Relaxed structures from a DFT study of a neutral Pb atom on Si's site in clean Si(001)-2×1

They can include metastable forms and reference structures, such as a clean host or a free molecule. Learned potentials proposed many of the starting structures, and made any amorphous part.

A slab (H32PbSi223), relaxed in r2SCAN+rVV10 with the first 64 atoms held:
256
Lattice="15.3748 0 0 0 15.3748 0 0 0 32.5" pbc="T T F"
H 1.133 1.922 6
H 2.711 1.922 6
H 4.977 1.922 6
H 6.554 1.922 6
H 8.82 1.922 6
H 10.398 1.922 6
H 12.664 1.922 6
H 14.242 1.922 6
H 1.133 5.766 6
H 2.711 5.766 6
H 4.977 5.766 6
H 6.554 5.766 6
H 8.82 5.766 6
H 10.398 5.766 6
H 12.664 5.766 6
H 14.242 5.766 6
H 1.133 9.609 6
H 2.711 9.609 6
H 4.977 9.609 6
H 6.554 9.609 6
H 8.82 9.609 6
H 10.398 9.609 6
H 12.664 9.609 6
H 14.242 9.609 6
H 1.133 13.453 6
H 2.711 13.453 6
H 4.977 13.453 6
H 6.554 13.453 6
H 8.82 13.453 6
H 10.398 13.453 6
H 12.664 13.453 6
H 14.242 13.453 6
Si 0 1.922 6.968
Si 3.844 1.922 6.968
Si 7.687 1.922 6.968
Si 11.531 1.922 6.968
Si 0 5.766 6.968
Si 3.844 5.766 6.968
Si 7.687 5.766 6.968
Si 11.531 5.766 6.968
Si 0 9.609 6.968
Si 3.844 9.609 6.968
Si 7.687 9.609 6.968
Si 11.531 9.609 6.968
Si 0 13.453 6.968
Si 3.844 13.453 6.968
Si 7.687 13.453 6.968
Si 11.531 13.453 6.968
Si 0 0 8.327
Si 3.844 0 8.327
Si 7.687 0 8.327
Si 11.531 0 8.327
Si 0 3.844 8.327
Si 3.844 3.844 8.327
Si 7.687 3.844 8.327
Si 11.531 3.844 8.327
Si 0 7.687 8.327
Si 3.844 7.687 8.327
Si 7.687 7.687 8.327
Si 11.531 7.687 8.327
Si 0 11.531 8.327
Si 3.844 11.531 8.327
Si 7.687 11.531 8.327
Si 11.531 11.531 8.327
Si 1.922 0 9.681
Si 5.766 0 9.688
Si 9.609 0 9.681
Si 13.453 0 9.688
Si 1.922 3.844 9.681
Si 5.766 3.844 9.688
Si 9.609 3.844 9.68
Si 13.452 3.844 9.688
Si 1.922 7.687 9.68
Si 5.766 7.687 9.688
Si 9.61 7.687 9.68
Si 13.453 7.687 9.688
Si 1.922 11.531 9.681
Si 5.766 11.531 9.688
Si 9.609 11.531 9.68
Si 13.452 11.531 9.688
Si 1.922 1.922 11.037
Si 5.766 1.922 11.049
Si 9.609 1.922 11.036
Si 13.452 1.923 11.049
Si 1.922 5.766 11.036
Si 5.766 5.766 11.049
Si 9.609 5.766 11.035
Si 13.452 5.766 11.049
Si 1.922 9.609 11.036
Si 5.766 9.609 11.049
Si 9.609 9.609 11.035
Si 13.452 9.609 11.049
Si 1.922 13.453 11.037
Si 5.766 13.452 11.049
Si 9.609 13.453 11.036
Si 13.452 13.452 11.049
Si 0.006 1.923 12.401
Si 3.838 1.923 12.402
Si 7.696 1.922 12.402
Si 11.522 1.923 12.401
Si 0.007 5.767 12.4
Si 3.836 5.766 12.401
Si 7.696 5.766 12.401
Si 11.522 5.766 12.401
Si 0.007 9.608 12.4
Si 3.837 9.609 12.401
Si 7.696 9.608 12.401
Si 11.522 9.609 12.401
Si 0.007 13.451 12.401
Si 3.837 13.453 12.402
Si 7.696 13.452 12.402
Si 11.522 13.452 12.402
Si 0.005 0 13.758
Si 3.832 0.001 13.761
Si 7.697 0 13.76
Si 11.513 0 13.759
Si 0.015 3.846 13.759
Si 3.836 3.845 13.761
Si 7.705 3.845 13.76
Si 11.522 3.845 13.761
Si 0.007 7.687 13.761
Si 3.829 7.688 13.761
Si 7.697 7.687 13.762
Si 11.514 7.688 13.761
Si 0.015 11.528 13.759
Si 3.836 11.53 13.761
Si 7.705 11.529 13.76
Si 11.522 11.53 13.761
Si 1.916 0 15.136
Si 5.765 0 15.097
Si 9.605 0 15.146
Si 13.444 0 15.093
Si 1.926 3.846 15.143
Si 5.773 3.846 15.093
Si 9.614 3.846 15.148
Si 13.457 3.847 15.094
Si 1.917 7.687 15.143
Si 5.762 7.687 15.095
Si 9.605 7.687 15.148
Si 13.446 7.687 15.094
Si 1.926 11.529 15.143
Si 5.773 11.529 15.093
Si 9.614 11.529 15.148
Si 13.457 11.527 15.094
Si 5.771 1.926 16.443
Si 13.451 1.924 16.439
Si 5.768 5.766 16.444
Si 13.449 5.768 16.445
Si 5.769 9.608 16.445
Si 13.449 9.607 16.445
Si 5.771 13.449 16.442
Si 13.451 13.45 16.439
Si 1.919 1.92 16.505
Si 9.61 1.923 16.515
Si 1.922 5.768 16.515
Si 9.609 5.767 16.521
Si 1.922 9.607 16.515
Si 9.609 9.608 16.521
Si 1.919 13.455 16.505
Si 9.61 13.452 16.515
Si 3.878 1.92 17.824
Si 7.654 1.928 17.843
Si 11.569 1.925 17.837
Si 15.337 1.92 17.83
Si 3.883 5.767 17.837
Si 7.65 5.768 17.845
Si 11.567 5.769 17.847
Si 15.335 5.768 17.836
Si 3.883 9.607 17.837
Si 7.65 9.607 17.845
Si 11.567 9.605 17.847
Si 15.335 9.608 17.836
Si 7.654 13.447 17.843
Si 11.569 13.448 17.837
Si 3.878 13.454 17.824
Si 15.337 13.455 17.83
Si 3.921 0 19.181
Si 7.655 0 19.193
Si 11.62 -0.001 19.186
Si 15.34 0 19.192
Si 3.87 3.838 19.184
Si 11.564 3.845 19.203
Si 15.294 3.841 19.186
Si 7.615 3.851 19.209
Si 3.931 7.687 19.201
Si 7.658 7.687 19.21
Si 11.605 7.687 19.215
Si 15.339 7.688 19.198
Si 3.87 11.537 19.184
Si 7.615 11.525 19.209
Si 11.564 11.529 19.204
Si 15.294 11.535 19.186
Si 1.952 0 20.426
Si 9.647 0 20.42
Si 1.889 3.843 20.428
Si 1.953 7.687 20.432
Si 1.889 11.533 20.428
Si 9.588 3.857 20.462
Si 9.632 7.687 20.468
Si 9.588 11.518 20.462
Si 5.786 0.001 20.654
Si 13.484 0 20.667
Si 5.724 3.835 20.656
Si 13.431 3.837 20.661
Si 5.8 7.687 20.683
Si 13.484 7.688 20.677
Si 5.724 11.54 20.656
Si 13.431 11.538 20.662
Si 1.92 1.921 21.76
Si 9.618 1.914 21.761
Si 1.92 5.764 21.762
Si 9.609 5.773 21.821
Si 1.92 9.611 21.762
Si 9.609 9.601 21.82
Si 1.921 13.454 21.761
Si 9.618 13.461 21.761
Si 5.756 1.914 22.06
Si 13.454 1.919 22.069
Si 5.745 5.746 22.066
Si 13.455 5.753 22.064
Si 5.746 9.629 22.064
Si 13.455 9.623 22.064
Si 5.756 13.461 22.059
Si 13.454 13.455 22.071
Si 3.729 1.813 23.308
Si 11.424 1.816 23.31
Si 0.111 2.025 23.308
Si 7.793 1.985 23.286
Si 7.761 5.514 23.286
Si 0.109 5.655 23.307
Si 3.724 5.867 23.312
Si 3.725 9.508 23.311
Si 0.11 9.718 23.307
Si 7.761 9.858 23.285
Si 0.111 13.346 23.31
Si 7.793 13.39 23.285
Si 3.73 13.565 23.309
Si 11.424 13.559 23.311
Si 11.458 5.893 23.353
Si 11.457 9.485 23.352
Si 8.697 -0.001 24.026
Si 2.846 3.839 24.049
Si 10.542 3.852 24.033
Si 0.989 7.686 24.044
Si 2.851 11.538 24.049
Si 10.536 11.526 24.032
Si 0.996 15.373 24.047
Pb 8.667 7.687 24.48
Si 8.316 3.762 24.743
Si 8.312 11.612 24.743
Si 3.216 0.001 24.77
Si 10.913 0.001 24.779
Si 0.624 3.84 24.764
Si 3.211 7.688 24.765
Si 0.631 11.532 24.765
Si 11.349 7.689 24.937

A slab (H32PbSi223), relaxed in r2SCAN+rVV10 with the first 64 atoms held:
256
Lattice="15.3748 0 0 0 15.3748 0 0 0 32.5" pbc="T T F"
H 1.133 1.922 6
H 2.711 1.922 6
H 4.977 1.922 6
H 6.554 1.922 6
H 8.82 1.922 6
H 10.398 1.922 6
H 12.664 1.922 6
H 14.242 1.922 6
H 1.133 5.766 6
H 2.711 5.766 6
H 4.977 5.766 6
H 6.554 5.766 6
H 8.82 5.766 6
H 10.398 5.766 6
H 12.664 5.766 6
H 14.242 5.766 6
H 1.133 9.609 6
H 2.711 9.609 6
H 4.977 9.609 6
H 6.554 9.609 6
H 8.82 9.609 6
H 10.398 9.609 6
H 12.664 9.609 6
H 14.242 9.609 6
H 1.133 13.453 6
H 2.711 13.453 6
H 4.977 13.453 6
H 6.554 13.453 6
H 8.82 13.453 6
H 10.398 13.453 6
H 12.664 13.453 6
H 14.242 13.453 6
Si 0 1.922 6.968
Si 3.844 1.922 6.968
Si 7.687 1.922 6.968
Si 11.531 1.922 6.968
Si 0 5.766 6.968
Si 3.844 5.766 6.968
Si 7.687 5.766 6.968
Si 11.531 5.766 6.968
Si 0 9.609 6.968
Si 3.844 9.609 6.968
Si 7.687 9.609 6.968
Si 11.531 9.609 6.968
Si 0 13.453 6.968
Si 3.844 13.453 6.968
Si 7.687 13.453 6.968
Si 11.531 13.453 6.968
Si 0 0 8.327
Si 3.844 0 8.327
Si 7.687 0 8.327
Si 11.531 0 8.327
Si 0 3.844 8.327
Si 3.844 3.844 8.327
Si 7.687 3.844 8.327
Si 11.531 3.844 8.327
Si 0 7.687 8.327
Si 3.844 7.687 8.327
Si 7.687 7.687 8.327
Si 11.531 7.687 8.327
Si 0 11.531 8.327
Si 3.844 11.531 8.327
Si 7.687 11.531 8.327
Si 11.531 11.531 8.327
Si 1.922 0 9.681
Si 5.766 0 9.688
Si 9.609 0 9.68
Si 13.453 0 9.688
Si 1.922 3.843 9.682
Si 5.766 3.844 9.688
Si 9.61 3.844 9.68
Si 13.453 3.844 9.688
Si 1.922 7.687 9.681
Si 5.766 7.687 9.688
Si 9.609 7.687 9.68
Si 13.453 7.687 9.688
Si 1.922 11.532 9.682
Si 5.766 11.531 9.688
Si 9.61 11.531 9.68
Si 13.453 11.531 9.688
Si 1.922 1.921 11.038
Si 5.767 1.922 11.049
Si 9.609 1.922 11.035
Si 13.452 1.922 11.049
Si 1.922 5.766 11.037
Si 5.766 5.766 11.049
Si 9.609 5.766 11.035
Si 13.452 5.766 11.049
Si 1.922 9.609 11.037
Si 5.766 9.609 11.049
Si 9.609 9.609 11.035
Si 13.452 9.609 11.049
Si 1.922 13.454 11.038
Si 5.767 13.453 11.048
Si 9.609 13.453 11.035
Si 13.452 13.452 11.049
Si 0.006 1.922 12.401
Si 3.838 1.921 12.401
Si 7.696 1.922 12.401
Si 11.522 1.922 12.401
Si 0.007 5.765 12.401
Si 3.837 5.767 12.401
Si 7.696 5.765 12.402
Si 11.522 5.766 12.401
Si 0.007 9.609 12.401
Si 3.837 9.609 12.401
Si 7.696 9.609 12.402
Si 11.522 9.609 12.401
Si 0.006 13.453 12.401
Si 3.838 13.454 12.401
Si 7.696 13.452 12.401
Si 11.522 13.453 12.401
Si 0.01 0 13.76
Si 3.841 0 13.762
Si 7.705 0 13.759
Si 11.52 0 13.761
Si 0.007 3.843 13.76
Si 3.83 3.844 13.759
Si 7.697 3.843 13.761
Si 11.513 3.844 13.76
Si 0.015 7.687 13.76
Si 3.838 7.688 13.762
Si 7.705 7.687 13.761
Si 11.521 7.688 13.762
Si 0.007 11.531 13.76
Si 3.83 11.531 13.759
Si 7.697 11.531 13.761
Si 11.513 11.531 13.76
Si 1.924 0 15.135
Si 5.778 0 15.099
Si 9.612 0 15.147
Si 13.451 0 15.098
Si 1.919 3.843 15.141
Si 5.762 3.844 15.094
Si 9.604 3.844 15.148
Si 13.445 3.843 15.092
Si 1.927 7.687 15.143
Si 5.775 7.688 15.096
Si 9.613 7.687 15.148
Si 13.457 7.687 15.094
Si 1.919 11.531 15.142
Si 5.762 11.53 15.094
Si 9.604 11.53 15.147
Si 13.445 11.532 15.092
Si 5.771 1.925 16.445
Si 13.445 1.925 16.445
Si 5.771 5.765 16.444
Si 13.451 5.764 16.44
Si 5.77 9.61 16.444
Si 13.451 9.611 16.44
Si 5.771 13.45 16.445
Si 13.445 13.45 16.445
Si 1.92 1.918 16.505
Si 9.607 1.922 16.517
Si 1.926 5.765 16.511
Si 9.609 5.765 16.519
Si 1.926 9.61 16.511
Si 9.609 9.609 16.519
Si 1.92 13.457 16.505
Si 9.607 13.453 16.517
Si 3.878 1.916 17.827
Si 7.654 1.929 17.848
Si 11.561 1.926 17.847
Si 15.336 1.919 17.828
Si 3.885 5.765 17.835
Si 7.652 5.765 17.846
Si 11.57 5.765 17.84
Si 15.339 5.763 17.829
Si 3.885 9.61 17.835
Si 7.652 9.61 17.847
Si 11.57 9.609 17.84
Si 15.339 9.613 17.829
Si 7.653 13.446 17.848
Si 11.561 13.448 17.847
Si 3.878 13.458 17.827
Si 15.336 13.456 17.828
Si 3.872 0 19.193
Si 7.597 0 19.194
Si 11.556 0 19.2
Si 15.288 0 19.188
Si 3.924 3.834 19.181
Si 11.602 3.85 19.21
Si 15.346 3.838 19.185
Si 7.664 3.851 19.218
Si 3.886 7.687 19.196
Si 7.609 7.688 19.205
Si 11.568 7.687 19.197
Si 15.299 7.687 19.18
Si 3.923 11.54 19.181
Si 7.664 11.524 19.218
Si 11.601 11.525 19.21
Si 15.346 11.537 19.185
Si 1.885 0.001 20.428
Si 9.567 0 20.433
Si 1.955 3.841 20.424
Si 1.895 7.688 20.422
Si 9.588 7.687 20.441
Si 1.954 11.536 20.425
Si 9.643 3.872 20.485
Si 9.643 11.503 20.484
Si 5.728 -0.001 20.669
Si 13.421 0 20.665
Si 5.783 3.832 20.659
Si 13.49 3.835 20.656
Si 5.738 7.687 20.678
Si 13.436 7.686 20.655
Si 5.782 11.544 20.659
Si 13.49 11.54 20.656
Si 1.92 1.922 21.762
Si 9.601 1.919 21.78
Si 1.924 5.765 21.753
Si 9.6 5.811 21.824
Si 1.923 9.611 21.753
Si 9.599 9.564 21.823
Si 1.919 13.454 21.762
Si 9.601 13.456 21.781
Si 13.476 5.757 22.042
Si 13.476 9.616 22.042
Si 5.763 1.917 22.076
Si 13.454 1.919 22.068
Si 5.755 5.744 22.056
Si 5.755 9.631 22.056
Si 5.762 13.458 22.076
Si 13.454 13.455 22.067
Si 0.108 1.813 23.309
Si 7.786 1.782 23.332
Si 3.728 2.025 23.311
Si 11.424 2.019 23.313
Si 3.73 5.653 23.301
Si 11.472 5.678 23.307
Si 7.753 5.814 23.326
Si 0.118 5.869 23.297
Si 0.116 9.503 23.298
Si 7.753 9.561 23.325
Si 3.729 9.723 23.3
Si 11.471 9.695 23.305
Si 3.727 13.349 23.312
Si 11.425 13.355 23.314
Si 0.108 13.56 23.309
Si 7.786 13.592 23.333
Si 2.836 0 24.046
Si 0.994 3.841 24.042
Si 8.674 3.809 23.994
Si 2.851 7.687 24.029
Si 0.99 11.531 24.044
Si 8.677 11.565 23.995
Si 10.542 -0.001 24.069
Si 10.73 7.687 24.18
Si 10.891 3.85 24.735
Si 10.894 11.522 24.735
Si 0.615 -0.001 24.769
Si 8.317 0 24.807
Si 3.213 3.843 24.765
Si 0.63 7.686 24.753
Si 3.21 11.531 24.764
Pb 8.193 7.688 25.322

A slab (H32PbSi223), relaxed in r2SCAN+rVV10 with the first 64 atoms held:
256
Lattice="15.3748 0 0 0 15.3748 0 0 0 32.5" pbc="T T F"
H 1.133 1.922 6
H 2.711 1.922 6
H 4.977 1.922 6
H 6.554 1.922 6
H 8.82 1.922 6
H 10.398 1.922 6
H 12.664 1.922 6
H 14.242 1.922 6
H 1.133 5.766 6
H 2.711 5.766 6
H 4.977 5.766 6
H 6.554 5.766 6
H 8.82 5.766 6
H 10.398 5.766 6
H 12.664 5.766 6
H 14.242 5.766 6
H 1.133 9.609 6
H 2.711 9.609 6
H 4.977 9.609 6
H 6.554 9.609 6
H 8.82 9.609 6
H 10.398 9.609 6
H 12.664 9.609 6
H 14.242 9.609 6
H 1.133 13.453 6
H 2.711 13.453 6
H 4.977 13.453 6
H 6.554 13.453 6
H 8.82 13.453 6
H 10.398 13.453 6
H 12.664 13.453 6
H 14.242 13.453 6
Si 0 1.922 6.968
Si 3.844 1.922 6.968
Si 7.687 1.922 6.968
Si 11.531 1.922 6.968
Si 0 5.766 6.968
Si 3.844 5.766 6.968
Si 7.687 5.766 6.968
Si 11.531 5.766 6.968
Si 0 9.609 6.968
Si 3.844 9.609 6.968
Si 7.687 9.609 6.968
Si 11.531 9.609 6.968
Si 0 13.453 6.968
Si 3.844 13.453 6.968
Si 7.687 13.453 6.968
Si 11.531 13.453 6.968
Si 0 0 8.327
Si 3.844 0 8.327
Si 7.687 0 8.327
Si 11.531 0 8.327
Si 0 3.844 8.327
Si 3.844 3.844 8.327
Si 7.687 3.844 8.327
Si 11.531 3.844 8.327
Si 0 7.687 8.327
Si 3.844 7.687 8.327
Si 7.687 7.687 8.327
Si 11.531 7.687 8.327
Si 0 11.531 8.327
Si 3.844 11.531 8.327
Si 7.687 11.531 8.327
Si 11.531 11.531 8.327
Si 1.923 0 9.681
Si 5.766 0 9.688
Si 9.609 0 9.68
Si 13.453 0 9.688
Si 1.922 3.844 9.68
Si 5.766 3.844 9.687
Si 9.609 3.844 9.68
Si 13.453 3.844 9.688
Si 1.922 7.687 9.681
Si 5.766 7.687 9.688
Si 9.609 7.687 9.68
Si 13.453 7.687 9.688
Si 1.922 11.532 9.682
Si 5.766 11.531 9.688
Si 9.609 11.531 9.68
Si 13.452 11.531 9.688
Si 1.923 1.922 11.035
Si 5.767 1.922 11.048
Si 9.609 1.922 11.035
Si 13.452 1.922 11.049
Si 1.922 5.766 11.037
Si 5.766 5.765 11.05
Si 9.609 5.765 11.035
Si 13.452 5.765 11.05
Si 1.922 9.609 11.036
Si 5.767 9.609 11.049
Si 9.609 9.609 11.035
Si 13.452 9.609 11.05
Si 1.922 13.454 11.039
Si 5.766 13.453 11.05
Si 9.608 13.453 11.035
Si 13.451 13.453 11.049
Si 0.009 1.922 12.398
Si 3.838 1.923 12.4
Si 7.696 1.922 12.401
Si 11.522 1.923 12.401
Si 0.007 5.765 12.402
Si 3.837 5.765 12.402
Si 7.696 5.765 12.402
Si 11.521 5.765 12.402
Si 0.008 9.608 12.401
Si 3.837 9.609 12.4
Si 7.696 9.608 12.402
Si 11.522 9.61 12.402
Si 0.005 13.454 12.401
Si 3.838 13.453 12.404
Si 7.696 13.453 12.403
Si 11.521 13.454 12.401
Si 0.005 0.002 13.76
Si 3.832 0.003 13.76
Si 7.697 0.001 13.762
Si 11.511 0.002 13.76
Si 0.015 3.841 13.759
Si 3.837 3.843 13.761
Si 7.705 3.843 13.761
Si 11.52 3.844 13.762
Si 0.007 7.687 13.761
Si 3.829 7.688 13.759
Si 7.697 7.686 13.762
Si 11.512 7.687 13.76
Si 0.016 11.531 13.758
Si 3.839 11.529 13.762
Si 7.705 11.53 13.76
Si 11.52 11.532 13.76
Si 5.764 0.004 15.097
Si 9.604 0.004 15.149
Si 13.443 0.011 15.093
Si 1.926 3.838 15.142
Si 5.773 3.842 15.095
Si 9.612 3.844 15.149
Si 13.457 3.844 15.092
Si 1.918 7.684 15.142
Si 5.761 7.687 15.095
Si 9.604 7.687 15.148
Si 13.444 7.689 15.093
Si 1.928 11.529 15.141
Si 5.776 11.528 15.097
Si 9.613 11.531 15.148
Si 13.457 11.534 15.09
Si 1.918 15.37 15.138
Si 5.767 5.764 16.442
Si 13.45 5.766 16.438
Si 5.772 9.605 16.448
Si 13.446 9.614 16.439
Si 5.771 13.453 16.441
Si 13.461 13.461 16.431
Si 1.916 1.912 16.508
Si 5.772 1.925 16.45
Si 9.606 1.925 16.524
Si 13.437 1.93 16.451
Si 1.921 5.76 16.51
Si 9.608 5.766 16.52
Si 1.918 9.607 16.509
Si 9.609 9.608 16.52
Si 1.932 13.45 16.51
Si 9.611 13.455 16.515
Si 3.876 1.9 17.828
Si 15.33 1.917 17.829
Si 3.881 5.75 17.833
Si 7.646 5.766 17.843
Si 11.57 5.768 17.839
Si 15.336 5.764 17.83
Si 3.879 9.604 17.829
Si 11.567 9.614 17.844
Si 15.331 9.61 17.828
Si 3.891 13.442 17.84
Si 7.651 13.456 17.84
Si 11.579 13.466 17.823
Si 15.347 13.455 17.825
Si 7.653 1.93 17.857
Si 11.555 1.943 17.862
Si 7.655 9.603 17.851
Si 7.661 0 19.207
Si 11.618 0.004 19.194
Si 3.857 3.817 19.181
Si 15.278 3.839 19.181
Si 7.607 3.858 19.22
Si 11.531 3.873 19.232
Si 3.915 7.678 19.179
Si 7.665 7.677 19.215
Si 11.614 7.685 19.198
Si 15.331 7.688 19.185
Si 3.886 11.517 19.198
Si 7.613 11.533 19.199
Si 15.304 11.535 19.18
Si 11.578 11.554 19.183
Si 3.938 15.362 19.201
Si 15.351 15.371 19.189
Si 9.648 0.034 20.44
Si 1.873 3.825 20.421
Si 1.94 7.687 20.418
Si 1.898 11.523 20.428
Si 9.597 11.588 20.42
Si 1.961 15.368 20.432
Si 9.552 3.948 20.51
Si 9.655 7.707 20.458
Si 13.44 11.541 20.649
Si 5.709 3.798 20.656
Si 13.419 3.846 20.666
Si 5.78 7.686 20.654
Si 13.482 7.68 20.671
Si 5.745 11.507 20.675
Si 5.807 15.358 20.687
Si 13.494 15.368 20.659
Si 1.847 5.758 21.73
Si 9.643 9.665 21.723
Si 1.928 1.913 21.77
Si 9.622 1.971 21.752
Si 1.932 9.6 21.764
Si 1.933 13.444 21.76
Si 9.62 13.492 21.793
Si 9.602 5.868 21.91
Si 13.468 1.916 22.049
Si 5.579 5.741 21.985
Si 13.474 9.623 22.041
Si 5.782 1.9 22.101
Si 13.442 5.756 22.083
Si 5.783 9.58 22.081
Si 5.778 13.423 22.083
Si 13.467 13.45 22.067
Si 7.861 9.635 23.248
Si 3.739 1.797 23.329
Si 11.443 1.831 23.276
Si 7.854 1.876 23.305
Si 0.11 2.018 23.31
Si 0.085 5.651 23.309
Si 3.621 5.862 23.27
Si 3.742 9.478 23.316
Si 11.455 9.531 23.271
Si 0.115 9.714 23.302
Si 0.123 13.339 23.304
Si 3.739 13.536 23.312
Si 11.448 13.572 23.327
Si 11.458 5.888 23.381
Si 7.793 13.224 23.353
Pb 7.479 5.473 23.823
Si 2.816 3.815 24.042
Si 0.979 7.68 24.041
Si 2.854 11.507 24.047
Si 10.559 11.539 24.036
Si 8.729 15.22 24.005
Si 0.998 15.367 24.048
Si 10.586 3.831 24.092
Si 8.812 7.66 24.08
Si 10.937 0.019 24.77
Si 0.602 3.834 24.768
Si 3.198 7.664 24.767
Si 11.034 7.753 24.811
Si 8.342 11.412 24.773
Si 0.632 11.523 24.763
Si 3.217 15.351 24.771
Si 8.495 3.373 25.08
